Relaxed structures from a DFT study of an ordered monolayer of the carboxylic acid C13H23F3O2 (R-COOH → RCOO* + ½ H2, R = 12,12,12-trifluorododecyl) on bare Cu(111)

They can include metastable forms, forms that only their symmetry keeps from distorting, and reference structures, such as a clean host or a free molecule. Many lattices were held, and may come from another functional. Learned potentials proposed many of the starting structures, and made any amorphous part.

A slab (13 C, 16 Cu, 3 F, 22 H and 2 O atoms), relaxed in rev-vdW-DF2 with the first 8 atoms held:
56
Lattice="5.035 0 0 2.5175 4.3604 0 0 0 42" pbc="T T F"
Cu 2.518 1.453 1
Cu 5.035 1.453 1
Cu 3.776 3.634 1
Cu 6.294 3.634 1
Cu 1.259 0.727 3.055
Cu 3.776 0.727 3.055
Cu 2.518 2.907 3.055
Cu 5.035 2.907 3.055
Cu 0.008 0.009 5.146
Cu 6.28 2.171 5.124
Cu 5.029 4.354 5.104
Cu 3.787 2.187 5.168
Cu 2.51 1.444 7.128
Cu 6.293 3.609 7.132
Cu 4.996 1.44 7.294
Cu 3.759 3.628 7.253
O 4.385 4.274 9.067
O 5.234 1.423 9.315
C 1.237 0.819 9.732
H 6.688 3.325 10.908
H 2.928 1.134 10.953
C 1.831 1.179 11.076
C 6.438 2.531 11.637
H 5.338 2.562 11.742
H 1.573 0.363 11.779
H 4.465 0.61 12.917
H 3.177 2.765 12.853
C 2.077 2.808 12.982
C 6.734 4.147 13.613
H 1.831 1.992 13.69
H 5.636 4.193 13.752
H 3.488 4.336 14.817
H 4.793 2.188 14.924
C 4.907 0.026 14.956
C 4.542 1.356 15.611
H 2.141 3.557 15.648
H 3.444 1.407 15.752
H 1.298 1.53 16.816
C 5.234 1.578 16.955
H 5.131 3.743 16.961
H 4.984 0.74 17.636
C 4.864 2.899 17.628
H 3.764 2.95 17.75
H 6.631 3.055 18.875
C 5.53 3.083 18.99
H 2.926 0.888 19.094
H 5.273 2.225 19.638
C 2.601 0.016 19.692
H 1.499 0.064 19.744
C 3.182 0.106 21.105
H 4.282 0.126 21.087
F 3.097 2.489 21.2
H 5.399 3.596 21.707
C 2.74 1.325 21.857
F 1.374 1.381 22.012
F 3.282 1.405 23.1

A slab (13 C, 16 Cu, 3 F, 22 H and 2 O atoms), relaxed in rev-vdW-DF2 with the first 8 atoms held:
56
Lattice="5.035 0 0 2.5175 4.3604 0 0 0 42" pbc="T T F"
Cu 2.518 1.453 1
Cu 5.035 1.453 1
Cu 3.776 3.634 1
Cu 6.294 3.634 1
Cu 1.259 0.727 3.055
Cu 3.776 0.727 3.055
Cu 2.518 2.907 3.055
Cu 5.035 2.907 3.055
Cu 0.013 0.007 5.147
Cu 6.284 2.17 5.124
Cu 5.034 4.353 5.105
Cu 3.793 2.186 5.168
Cu 2.513 1.446 7.126
Cu 6.295 3.608 7.134
Cu 5 1.437 7.293
Cu 3.765 3.626 7.257
O 4.355 4.229 9.091
O 5.225 1.405 9.312
C 1.216 0.789 9.742
H 6.635 3.301 10.911
H 2.904 1.126 10.96
C 1.806 1.158 11.086
C 6.4 2.506 11.645
H 1.56 0.34 11.79
H 5.3 2.523 11.756
H 4.41 0.595 12.911
H 3.142 2.762 12.852
C 2.042 2.795 12.985
C 6.689 4.132 13.612
H 1.808 1.979 13.698
H 5.591 4.168 13.754
H 3.444 4.346 14.81
H 4.731 2.184 14.919
C 4.862 0.022 14.952
C 4.483 1.35 15.604
H 2.107 3.553 15.646
H 3.384 1.39 15.74
H 1.231 1.533 16.818
C 5.167 1.573 16.952
H 5.049 3.738 16.962
H 4.918 0.733 17.63
C 4.788 2.891 17.626
H 3.687 2.933 17.75
H 6.555 3.052 18.87
C 5.454 3.072 18.988
H 2.839 0.877 19.109
H 5.203 2.209 19.632
C 5.039 4.359 19.7
H 1.42 0.04 19.759
C 3.111 0.076 21.11
H 4.211 0.1 21.085
F 3.027 2.458 21.245
H 5.336 3.557 21.703
C 2.67 1.283 21.882
F 1.305 1.337 22.041
F 3.215 1.34 23.125

A slab (13 C, 16 Cu, 3 F, 22 H and 2 O atoms), relaxed in rev-vdW-DF2 with the first 8 atoms held:
56
Lattice="-2.5175 4.3604 0 -3.7763 -2.1802 0 0 0 42" pbc="T T F"
Cu -3.776 -0.727 1
Cu -1.259 -0.727 1
Cu -5.035 1.453 1
Cu -2.518 1.453 1
Cu -2.517 -1.454 3.055
Cu -3.776 0.727 3.055
Cu -1.259 0.727 3.055
Cu -2.517 2.907 3.055
Cu -2.506 0.005 5.116
Cu -3.779 2.179 5.139
Cu -5.001 0.014 5.179
Cu -6.269 2.192 5.153
Cu -1.245 -0.715 7.139
Cu -2.513 1.463 7.153
Cu -3.761 -0.72 7.268
Cu -5.044 1.439 7.318
O -3.028 -0.544 9.14
O -5.09 1.608 9.332
C -5.122 2.797 9.791
H -1.944 0.831 11.066
H -3.467 2.866 11.085
C -4.558 3.036 11.177
C -2.327 0.058 11.758
H -3.42 0.213 11.803
H -4.927 2.232 11.839
H -0.612 0.128 13.08
C -1.711 0.247 13.144
H -1.709 2.407 13.083
H -2.058 -0.56 13.821
C -2.035 1.601 13.771
H -3.134 1.709 13.862
H -4.065 -0.458 15.043
H -5.206 1.794 15.107
C -1.388 1.81 15.14
C -5.51 0.972 15.785
H -1.696 0.989 15.818
H -2.833 3.237 15.887
H -3.755 1.101 17.045
H -2.405 -1.021 17.149
C -4.855 1.174 17.151
H -5.147 0.342 17.822
C -5.211 2.503 17.816
H -3.793 -1.787 17.93
H -3.445 2.624 19.062
H -2.074 0.486 19.247
C -4.544 2.681 19.18
H -4.818 1.833 19.833
C -2.393 -0.367 19.874
H -3.489 -0.289 19.973
H -0.642 -0.329 21.166
F -1.752 2.122 21.211
C -1.737 -0.264 21.253
H -2.05 -1.093 21.909
C -2.032 1.011 21.99
F -3.34 1.137 22.359
F -1.288 1.129 23.124

A slab (13 C, 20 Cu, 3 F, 22 H and 2 O atoms), relaxed in rev-vdW-DF2 with the first 10 atoms held:
60
Lattice="-5.035 4.3604 0 -3.7763 -2.1802 0 0 0 42" pbc="T T F"
Cu -3.776 -0.727 1
Cu -1.259 -0.727 1
Cu -7.552 1.453 1
Cu -5.035 1.453 1
Cu -2.518 1.453 1
Cu -2.518 -1.453 3.055
Cu -6.294 0.727 3.055
Cu -3.776 0.727 3.055
Cu -1.259 0.727 3.055
Cu -5.035 2.907 3.055
Cu -5.036 -0.004 5.139
Cu -2.516 -0.023 5.107
Cu -5.023 4.327 5.133
Cu -6.299 2.132 5.195
Cu -3.799 2.168 5.168
Cu -3.769 -0.75 7.173
Cu -1.271 -0.727 7.177
Cu -2.499 1.404 7.154
Cu -7.575 1.448 7.31
Cu -5.028 1.408 7.309
O -7.682 1.354 9.301
O -4.617 1.381 9.266
C -4.152 2.414 9.861
H -5.524 -0.464 10.89
H -2.838 0.331 11.09
C -3.802 2.261 11.323
C -2.589 1.329 11.494
H -7.361 1.075 11.741
H -4.672 1.839 11.857
H -3.893 -1.507 12.57
H -6.232 3.654 12.807
C -2.173 1.218 12.959
C -0.965 0.31 13.183
H -5.72 0.048 13.355
H -3.027 0.846 13.56
H -7.283 1.905 14.3
H -4.563 2.686 14.536
C -0.545 0.233 14.651
C -4.359 3.712 14.903
H -4.114 -0.924 15.025
H -1.396 -0.141 15.256
H -5.648 0.973 16.042
H -2.923 1.751 16.281
C -7.728 1.477 16.375
C -6.503 0.601 16.641
H -7.526 2.503 16.738
H -4.804 3.287 16.979
H -4.02 0.109 17.828
C -6.114 0.564 18.118
H -1.261 0.859 18.057
C -4.877 -0.286 18.402
H -5.938 1.594 18.477
H -3.192 2.367 18.712
F -2.282 -0.876 19.379
C -4.531 -0.277 19.894
C -3.326 -1.113 20.243
H -4.316 0.751 20.23
F -4.814 4.081 20.193
H -5.37 -0.647 20.506
F -2.859 -0.842 21.501

A slab (13 C, 20 Cu, 3 F, 22 H and 2 O atoms), relaxed in rev-vdW-DF2 with the first 10 atoms held:
60
Lattice="-5.035 4.3604 0 -3.7763 -2.1802 0 0 0 42" pbc="T T F"
Cu -3.776 -0.727 1
Cu -1.259 -0.727 1
Cu -7.552 1.453 1
Cu -5.035 1.453 1
Cu -2.518 1.453 1
Cu -2.518 -1.453 3.055
Cu -6.294 0.727 3.055
Cu -3.776 0.727 3.055
Cu -1.259 0.727 3.055
Cu -5.035 2.907 3.055
Cu -5.043 -0.003 5.149
Cu -3.794 2.146 5.136
Cu -5.05 4.332 5.129
Cu -2.499 -0.041 5.151
Cu -6.282 2.166 5.173
Cu -7.567 1.424 7.136
Cu -3.785 -0.758 7.17
Cu -2.544 1.415 7.167
Cu -1.286 -0.741 7.335
Cu -5.062 1.387 7.328
O -5.028 1.584 9.32
O -5.702 3.748 9.258
C -5.12 2.759 9.822
H -2.875 -1.44 10.895
H -3.386 2.596 10.97
C -4.414 2.967 11.145
H -1.44 0.593 11.676
C -8.156 2.208 11.703
H -4.86 2.262 11.868
C -0.623 0.479 12.413
H -7.323 2.257 12.428
H -3.871 0.391 12.48
H -0.947 -0.31 13.12
C -4.197 -0.397 13.184
H -6.269 0.226 13.243
H -3.358 -0.526 13.896
C -5.433 0.07 13.951
H -4.851 2.155 14.093
H -1.992 1.443 14.632
C -5.208 1.348 14.761
H -7.273 1.991 14.789
H -4.384 1.183 15.483
C -6.45 1.825 15.512
H -0.821 -0.456 15.651
H -6.802 1.024 16.188
H -3.232 -0.557 16.342
C -6.219 3.101 16.322
C -2.428 -0.781 17.069
H -5.405 2.928 17.052
H -1.821 1.286 17.306
H -2.806 -1.6 17.705
C -2.165 0.448 17.94
H -4.243 1.107 18.036
H -1.347 0.223 18.647
C -3.412 0.867 18.719
F -6.588 0.997 18.861
H -3.754 0.054 19.379
C -3.205 2.075 19.594
F -4.339 2.448 20.253
F -2.237 1.872 20.539

A slab (13 C, 20 Cu, 3 F, 22 H and 2 O atoms), relaxed in rev-vdW-DF2 with the first 10 atoms held:
60
Lattice="-5.035 4.3604 0 -3.7763 -2.1802 0 0 0 42" pbc="T T F"
Cu -3.776 -0.727 1
Cu -1.259 -0.727 1
Cu -7.552 1.453 1
Cu -5.035 1.453 1
Cu -2.518 1.453 1
Cu -2.518 -1.453 3.055
Cu -6.294 0.727 3.055
Cu -3.776 0.727 3.055
Cu -1.259 0.727 3.055
Cu -5.035 2.907 3.055
Cu -5.038 -0.004 5.141
Cu -2.517 -0.026 5.11
Cu -5.025 4.327 5.133
Cu -6.298 2.132 5.196
Cu -3.801 2.165 5.168
Cu -3.773 -0.748 7.175
Cu -1.271 -0.729 7.182
Cu -2.499 1.403 7.151
Cu -7.578 1.449 7.287
Cu -5.029 1.407 7.331
O -7.65 1.356 9.271
O -4.541 1.371 9.289
C -4.022 2.403 9.839
H -2.457 1.769 11.057
C -3.448 2.236 11.232
H -6.59 2.106 11.357
H -0.263 -0.072 11.769
H -4.052 1.491 11.778
C -7.056 1.355 12.016
C -8.359 1.908 12.591
H -2.75 -0.373 12.734
H -6.35 1.177 12.847
H -5.055 3.319 13.233
C -3.107 -1.176 13.405
H -5.187 -0.579 13.444
H -7.325 3.016 14.134
C -4.351 -0.706 14.158
H -3.843 1.399 14.233
C -4.14 0.594 14.934
H -0.9 0.679 14.857
H -6.224 1.167 15.045
H -3.281 0.473 15.623
C -5.365 1.041 15.73
H -4.81 3.133 15.817
H -5.659 0.24 16.433
C -5.144 2.336 16.511
H -7.195 3.031 16.552
H -4.312 2.194 17.227
C -6.384 2.805 17.271
H -0.745 0.511 17.522
H -6.754 1.982 17.905
C -1.087 -0.331 18.15
H -3.179 0.283 18.247
C -2.338 0.076 18.929
H -5.306 3.8 18.857
F -5.565 0.221 19.021
H -2.657 -0.732 19.606
C -2.158 1.305 19.779
F -3.303 1.663 20.426
F -4.967 -1.029 20.731

A slab (13 C, 24 Cu, 3 F, 22 H and 2 O atoms), relaxed in rev-vdW-DF2 with the first 12 atoms held:
64
Lattice="5.035 4.3604 0 -2.5175 4.3604 0 0 0 42" pbc="T T F"
Cu 0 1.453 1
Cu -1.259 3.634 1
Cu 1.259 3.634 1
Cu 3.776 3.634 1
Cu 0 5.814 1
Cu 2.518 5.814 1
Cu 0 2.907 3.055
Cu 2.518 2.907 3.055
Cu -1.259 5.087 3.055
Cu 1.259 5.087 3.055
Cu 3.776 5.087 3.055
Cu 2.518 7.267 3.055
Cu 0.005 0.011 5.132
Cu 1.244 2.175 5.143
Cu -0.003 4.358 5.116
Cu 2.517 4.373 5.131
Cu 1.281 6.531 5.136
Cu 3.775 6.521 5.177
Cu 3.772 3.624 7.129
Cu 1.263 3.641 7.179
Cu -1.239 3.652 7.173
Cu 0.011 5.818 7.17
Cu 0.023 1.469 7.307
Cu 2.507 5.833 7.339
O -0.094 1.048 9.252
O 2.679 5.57 9.327
C 3.81 5.248 9.831
H 3.123 2.705 10.239
H 1.855 3.6 11.097
C 2.917 3.297 11.151
C 3.815 4.545 11.168
H 4.853 4.268 11.403
H -0.201 4.989 11.518
H 3.466 5.244 11.949
H 1.711 6.449 12.356
C 0.657 6.782 12.374
C -0.255 5.562 12.465
H 1.212 1.538 12.557
H -0.857 2.872 12.9
H 3.065 3.025 13.298
H 1.14 4.289 13.516
C 0.105 4.66 13.645
C -0.836 3.472 13.832
H -1.87 3.842 13.978
H 3.578 5.14 14.35
H 0.114 5.26 14.576
H 0.576 2.18 14.844
C -0.444 2.58 15.009
C 3.627 5.78 15.253
H 2.602 6.174 15.396
H 3.022 3.106 15.853
H -0.379 3.194 15.927
H 0.011 0.172 16.306
C 4.025 4.93 16.459
C 3.063 3.775 16.733
H 2.04 4.161 16.879
F -0.135 5.334 17.26
H 4.092 5.576 17.355
H 1.97 6.886 17.818
C 0.972 7.335 17.965
C 0.028 6.216 18.309
F 1.292 2.303 18.629
H 3.552 3.625 18.854
F 0.469 5.474 19.37

A slab (13 C, 24 Cu, 3 F, 22 H and 2 O atoms), relaxed in rev-vdW-DF2 with the first 12 atoms held:
64
Lattice="5.035 4.3604 0 -2.5175 4.3604 0 0 0 42" pbc="T T F"
Cu 0 1.453 1
Cu -1.259 3.634 1
Cu 1.259 3.634 1
Cu 3.776 3.634 1
Cu 0 5.814 1
Cu 2.518 5.814 1
Cu 0 2.907 3.055
Cu 2.518 2.907 3.055
Cu -1.259 5.087 3.055
Cu 1.259 5.087 3.055
Cu 3.776 5.087 3.055
Cu 2.518 7.267 3.055
Cu 0.01 0.014 5.129
Cu 1.245 2.178 5.146
Cu 0.002 4.364 5.116
Cu 2.521 4.377 5.128
Cu 1.285 6.535 5.137
Cu 3.78 6.525 5.179
Cu 3.783 3.634 7.124
Cu -1.232 3.663 7.174
Cu 1.265 3.652 7.178
Cu 0.012 5.833 7.172
Cu 0.025 1.481 7.311
Cu 2.511 5.843 7.33
O -0.128 0.939 9.236
O 2.651 5.521 9.313
C 3.77 5.145 9.805
H 0.489 6.95 10.139
H 1.762 3.503 11.014
C 2.814 3.168 11.063
C 3.749 4.388 11.113
H 2.26 8.432 11.338
H -0.37 4.858 11.405
H 3.423 5.072 11.918
H 1.576 6.263 12.241
C 0.531 6.625 12.271
H 1.064 1.429 12.447
C -0.411 5.428 12.354
H -1.073 2.75 12.785
H 2.962 2.859 13.204
H 0.955 4.122 13.406
C -0.073 4.514 13.534
C -1.037 3.344 13.719
H -2.063 3.732 13.872
H 3.332 5.016 14.227
H -0.052 5.112 14.466
H 0.355 2.019 14.719
C -0.657 2.437 14.89
C 3.394 5.653 15.131
H 2.376 6.063 15.277
H 2.774 2.974 15.71
H -0.578 3.045 15.811
H 4.8 4.389 16.183
C 3.78 4.791 16.333
C 2.811 3.638 16.593
H 1.788 4.026 16.735
F -0.389 5.191 17.102
H 3.844 5.43 17.235
H 1.71 6.743 17.68
C 3.229 2.83 17.824
C -0.234 6.069 18.155
F 1.028 2.152 18.471
H 3.284 3.475 18.717
F 0.203 5.321 19.214

A slab (13 C, 24 Cu, 3 F, 22 H and 2 O atoms), relaxed in rev-vdW-DF2 with the first 12 atoms held:
64
Lattice="-3.7763 6.5407 0 -3.7763 -2.1802 0 0 0 42" pbc="T T F"
Cu -3.776 -0.727 1
Cu -1.259 -0.727 1
Cu -5.035 1.453 1
Cu -2.518 1.453 1
Cu -6.294 3.634 1
Cu -3.776 3.634 1
Cu -2.518 -1.454 3.055
Cu -3.776 0.727 3.055
Cu -1.259 0.727 3.055
Cu -5.035 2.907 3.055
Cu -2.518 2.907 3.055
Cu -3.776 5.087 3.055
Cu -2.531 -0.006 5.123
Cu -1.272 2.181 5.132
Cu -3.789 2.193 5.165
Cu -5.042 4.336 5.178
Cu -2.547 4.36 5.212
Cu -3.769 6.528 5.153
Cu -3.801 -0.711 7.205
Cu -1.289 -0.701 7.157
Cu -5.032 1.413 7.211
Cu -2.515 1.43 7.218
Cu -6.328 3.632 7.281
Cu -3.78 3.584 7.334
O -6.198 4.133 9.197
O -3.979 3.687 9.329
C -5.079 4.099 9.823
H -0.772 0.119 10.476
H -2.52 -0.146 10.643
C -1.544 -0.33 11.129
C -5.079 4.691 11.213
H -4.111 4.479 11.691
H -4.7 0.122 11.812
H -5.88 4.219 11.809
H -2.669 2.087 11.972
C -1.51 0.333 12.503
C -1.703 1.85 12.458
H -0.542 0.108 12.994
H -2.288 -0.116 13.152
H -4.775 2.268 13.225
H -2.754 4.277 13.374
C -1.647 2.48 13.849
C -5.57 1.821 13.853
H -4.462 0.031 14.331
H -2.436 2.036 14.488
H -4.873 4.409 14.684
H -6.627 4.229 14.82
C -5.516 2.42 15.258
C -5.669 3.939 15.295
H -4.561 2.139 15.741
H -2.531 4.139 15.88
H -1.187 -0.052 16.166
H -2.943 -0.214 16.311
C -5.618 4.501 16.716
C -1.987 -0.518 16.768
H -4.665 4.203 17.192
H -6.416 4.029 17.322
F -1.297 2.162 17.396
F -3.339 1.938 18.141
C -1.907 0.003 18.206
C -2.058 1.498 18.324
H -0.93 -0.254 18.649
H -2.682 -0.451 18.845
F -1.662 1.952 19.556

A slab (24 Cu atoms), relaxed in rev-vdW-DF2 with the first 12 atoms held:
24
Lattice="-3.7763 6.5407 0 -3.7763 -2.1802 0 0 0 42" pbc="T T F"
Cu -3.776 -0.727 1
Cu -1.259 -0.727 1
Cu -5.035 1.453 1
Cu -2.517 1.453 1
Cu -6.294 3.634 1
Cu -3.776 3.634 1
Cu -2.518 -1.453 3.055
Cu -3.776 0.727 3.055
Cu -1.259 0.727 3.055
Cu -5.035 2.907 3.055
Cu -2.518 2.907 3.055
Cu -3.776 5.087 3.055
Cu -2.528 -0.003 5.154
Cu -0.011 -0.004 5.154
Cu -3.786 2.177 5.154
Cu -1.27 2.176 5.154
Cu -5.045 4.358 5.155
Cu -2.527 4.357 5.152
Cu -3.793 -0.735 7.239
Cu -1.275 -0.735 7.238
Cu -5.051 1.446 7.238
Cu -2.534 1.446 7.239
Cu -6.311 3.626 7.24
Cu -3.792 3.626 7.239
